Relaxed surfaces of Cr2P3O11 (Cc)

Miller indices refer to the conventional cell with roughly a = 11.5 Å, b = 8.3 Å, c = 8.7 Å, beta = 113.8°. A slab's termination, or an adsorbate's site, needn't be the most stable one. Unless it was free, the lattice is the bulk crystal's, which may come from another functional.

A (100) slab (8 Cr, 44 O and 12 P atoms, net moment 20 μB), relaxed in r2SCAN:
64
Lattice="8.3549 0 0 0 8.7042 0 0 0 23.4958" pbc="T T F"
O 4.761 0.732 7.197
O 2.947 2.5 7.229
O 3.594 5.085 7.197
O 5.408 6.852 7.229
Cr 2.08 4.088 7.895
Cr 6.275 8.441 7.895
P 3.675 1.409 8
P 4.68 5.762 8
O 7.168 1.35 8.069
O 1.187 5.702 8.069
O 0.508 3.126 8.158
O 7.847 7.478 8.158
O 2.735 0.413 8.658
O 5.62 4.765 8.658
P 8.022 2.189 9.039
P 0.333 6.541 9.039
O 4.427 2.15 9.216
O 3.928 6.502 9.216
O 2.72 3.951 9.635
O 5.635 8.303 9.635
O 0.504 1.25 9.891
O 7.851 5.602 9.891
O 7.134 2.981 9.993
O 1.221 7.333 9.993
P 3.697 3.001 10.333
P 4.657 7.353 10.333
Cr 1.995 0.266 10.414
Cr 6.36 4.618 10.414
O 4.765 3.697 11.117
O 3.59 8.049 11.117
O 2.888 1.98 11.17
O 5.467 6.332 11.17
O 1.29 0.302 12.325
O 7.065 4.654 12.325
O 0.588 2.937 12.379
O 7.767 7.289 12.379
Cr 2.183 2.016 13.081
Cr 6.172 6.368 13.081
P 7.875 3.633 13.163
P 0.48 7.985 13.163
O 2.957 3.653 13.503
O 5.398 8.005 13.503
O 3.673 1.032 13.605
O 4.682 5.384 13.605
O 6.898 2.683 13.86
O 1.457 7.035 13.86
O 8.105 0.132 14.28
O 0.25 4.484 14.28
P 4.51 0.093 14.456
P 3.845 4.446 14.456
O 1.442 1.869 14.838
O 6.912 6.221 14.838
O 4.685 3.508 15.338
O 3.67 7.86 15.338
O 5.364 0.932 15.427
O 2.991 5.284 15.427
P 0.502 0.873 15.496
P 7.853 5.225 15.496
Cr 6.257 2.546 15.601
Cr 2.098 6.898 15.601
O 7.771 1.549 16.298
O 7.124 4.135 16.267
O 0.584 5.902 16.298
O 1.231 8.487 16.267
